Relaxed structures: P-3m1 MgBr2(0001) on Pnma SrH2(001)

4 cells of MgBr2(0001) on 2 of SrH2(001), with [11-20] along [1-10]; the film is strained by +0.2% and −4.6% in the plane and +1.8% along its normal. The learned potential PET-MAD placed the film on the substrate, for up to three pairs of terminations. DFT then relaxed up to 6 Å on each side of the interface, with the rest of the substrate held and the rest of the film rigid, and the same atoms of each slab alone.

The interface (24 Br, 40 H, 12 Mg and 20 Sr atoms), relaxed in r2SCAN+rVV10:
96
Lattice="3.8313 6.319 0 -3.8313 6.319 0 0 0 48" pbc="T T F"
H -2.866 6.107 6.629
H 0.965 6.107 6.629
Sr -0.955 4.748 7.023
Sr 2.876 4.748 7.023
H -0.958 2.343 7.079
H -0.958 8.662 7.079
H 0.958 4.014 8.263
H 0.957 10.333 8.263
Sr 0.959 1.609 8.417
Sr 0.959 7.928 8.417
H -0.961 6.146 9.044
H 2.87 6.146 9.044
H -0.96 3.001 10.047
H -0.96 9.32 10.047
Sr -2.873 4.798 10.519
Sr 0.958 4.798 10.519
H -2.873 7.244 10.793
H 0.958 7.244 10.793
H -0.958 5.398 11.817
H 2.873 5.398 11.817
Sr -0.958 7.832 12.119
Sr 2.873 7.832 12.119
H 0.958 3.328 12.597
H 0.958 9.647 12.597
H -2.873 6.488 13.644
H 0.958 6.488 13.644
Sr -0.958 4.673 14.122
Sr -0.958 10.992 14.122
H -0.958 2.239 14.424
H -0.958 8.558 14.424
H 0.958 4.08 15.46
H 0.958 10.399 15.46
Sr 0.958 1.646 15.762
Sr 0.958 7.965 15.762
H -0.958 6.15 16.24
H 2.873 6.15 16.24
H -0.958 2.991 17.287
H -0.958 9.31 17.287
Sr -2.873 4.806 17.765
Sr 0.958 4.806 17.765
H -2.873 7.24 18.067
H 0.958 7.24 18.067
H -0.958 5.389 19.108
H 2.873 5.389 19.108
Sr -0.959 7.837 19.366
Sr 2.873 7.837 19.366
H 0.956 3.321 19.9
H 0.956 9.64 19.9
H -2.876 6.496 20.827
H 0.955 6.496 20.827
Sr -0.961 4.698 21.444
Sr -0.961 11.017 21.444
H -0.961 2.297 21.647
H -0.962 8.616 21.647
Sr -2.877 7.885 22.849
Sr 0.954 7.885 22.849
H 0.954 3.984 22.859
H 0.954 10.303 22.859
H -0.962 6.476 23.204
H 2.869 6.476 23.204
Br -0.971 2.671 25.706
Br -0.971 8.99 25.706
Br -2.887 5.821 25.756
Br 0.944 5.821 25.756
Mg -0.972 6.846 27.248
Mg 2.859 6.846 27.248
Mg 0.944 3.721 27.274
Mg 0.944 10.04 27.274
Br 0.943 1.592 28.779
Br -0.972 4.734 28.806
Br 2.859 4.734 28.806
Br 0.943 7.911 28.779
Br -0.971 2.565 32.074
Br -2.887 5.724 32.074
Br 0.945 5.724 32.074
Br -0.971 8.884 32.074
Mg 0.946 3.603 33.599
Mg -0.97 6.763 33.599
Mg 2.861 6.763 33.599
Mg 0.946 9.922 33.599
Br -0.97 4.645 35.125
Br -2.885 7.804 35.125
Br 0.946 7.804 35.125
Br -0.97 10.964 35.125
Br -0.974 2.523 38.436
Br -2.889 5.682 38.436
Br 0.942 5.682 38.436
Br -0.974 8.842 38.436
Mg 0.94 3.558 39.964
Mg -0.976 6.718 39.964
Mg 2.856 6.718 39.964
Mg 0.94 9.877 39.964
Br -0.973 4.596 41.5
Br -2.889 7.756 41.5
Br 0.943 7.756 41.5
Br -0.973 10.915 41.5

The strained slab of P-3m1 MgBr2(0001) alone (24 Br and 12 Mg atoms), relaxed in r2SCAN+rVV10:
36
Lattice="3.8313 6.319 0 -3.8313 6.319 0 0 0 28.8" pbc="T T F"
Br -0.974 2.603 6.508
Br -2.891 5.764 6.509
Br 0.941 5.764 6.507
Br -0.971 8.92 6.511
Mg 0.937 3.641 8.043
Mg -0.976 6.803 8.045
Mg 2.853 6.803 8.041
Mg 0.934 9.962 8.044
Br -0.979 4.676 9.568
Br -2.892 7.833 9.568
Br 0.941 7.836 9.571
Br -0.979 10.997 9.57
Br -0.973 2.524 12.867
Br -2.888 5.683 12.867
Br 0.943 5.683 12.867
Br -0.973 8.843 12.867
Mg 0.944 3.562 14.393
Mg -0.971 6.722 14.393
Mg 2.86 6.722 14.393
Mg 0.944 9.882 14.393
Br -0.971 4.604 15.918
Br -2.887 7.763 15.918
Br 0.945 7.763 15.918
Br -0.971 10.923 15.918
Br -0.975 2.482 19.23
Br -2.891 5.641 19.23
Br 0.94 5.641 19.23
Br -0.975 8.801 19.23
Mg 0.939 3.518 20.758
Mg -0.977 6.677 20.758
Mg 2.854 6.677 20.758
Mg 0.939 9.837 20.758
Br -0.974 4.555 22.293
Br -2.89 7.715 22.293
Br 0.941 7.715 22.293
Br -0.974 10.874 22.293
